Relaxed surfaces of Ag2CdSiSe2S2 (C2)

Miller indices refer to the conventional cell with roughly a = 13.1 Å, b = 5.8 Å, c = 5.8 Å, beta = 115.6°. A slab's termination, or an adsorbate's site, needn't be the most stable one. Unless it was free, the lattice is the bulk crystal's, which may come from another functional.

A (100) slab with H added as an adsorbate (4 Ag, 2 Cd, 1 H, 4 S, 4 Se and 2 Si atoms, net moment 0.3 μB), relaxed in RPBE with the first 11 atoms held:
17
Lattice="5.8179 0 0 0 5.8225 0 0 0 26.5075" pbc="T T F"
Ag 0.03 0.068 7.105
Se 4.385 2.036 7.486
S 1.467 4.072 7.664
Cd 2.93 0.148 8.915
Si 0.077 3.052 8.989
S 1.196 1.702 10.274
Se 4.62 4.392 10.417
Ag 2.859 2.914 11.819
Ag 5.768 0.38 12.189
Se 1.711 4.724 13.591
S 4.105 1.592 13.734
Si 3.038 0.189 14.993
Cd 5.789 3.18 15.12
S 4.313 4.938 16.336
Se 1.476 1.157 16.546
Ag 2.271 3.61 17.137
H 1.477 5.29 17.177

A (100) slab with H added as an adsorbate (4 Ag, 2 Cd, 1 H, 4 S, 4 Se and 2 Si atoms, net moment 0.8 μB), relaxed in RPBE with the first 11 atoms held:
17
Lattice="5.8179 0 0 0 5.8225 0 0 0 26.5075" pbc="T T F"
Ag 0.03 0.068 7.105
Se 4.385 2.036 7.486
S 1.467 4.072 7.664
Cd 2.93 0.148 8.915
Si 0.077 3.052 8.989
S 1.196 1.702 10.274
Se 4.62 4.392 10.417
Ag 2.859 2.914 11.819
Ag 5.768 0.38 12.189
Se 1.711 4.724 13.591
S 4.105 1.592 13.734
Si 2.988 0.248 14.998
Cd 0.034 3.138 15.182
S 4.395 5.132 16.335
Se 1.55 1.273 16.549
Ag 3.297 3.047 16.957
H 4.894 2.365 17.067

A (100) slab (4 Ag, 2 Cd, 4 S, 4 Se and 2 Si atoms), relaxed in RPBE with the first 11 atoms held:
16
Lattice="5.8179 0 0 0 5.8225 0 0 0 26.5075" pbc="T T F"
Ag 0.03 0.068 7.105
Se 4.385 2.036 7.486
S 1.467 4.072 7.664
Cd 2.93 0.148 8.915
Si 0.077 3.052 8.989
S 1.196 1.702 10.274
Se 4.62 4.392 10.417
Ag 2.859 2.914 11.819
Ag 5.768 0.38 12.189
Se 1.711 4.724 13.591
S 4.105 1.592 13.734
Si 2.985 0.243 15.018
Cd 0.022 3.15 15.092
S 4.373 5.043 16.344
Se 1.474 1.257 16.521
Ag 2.936 3.227 16.903
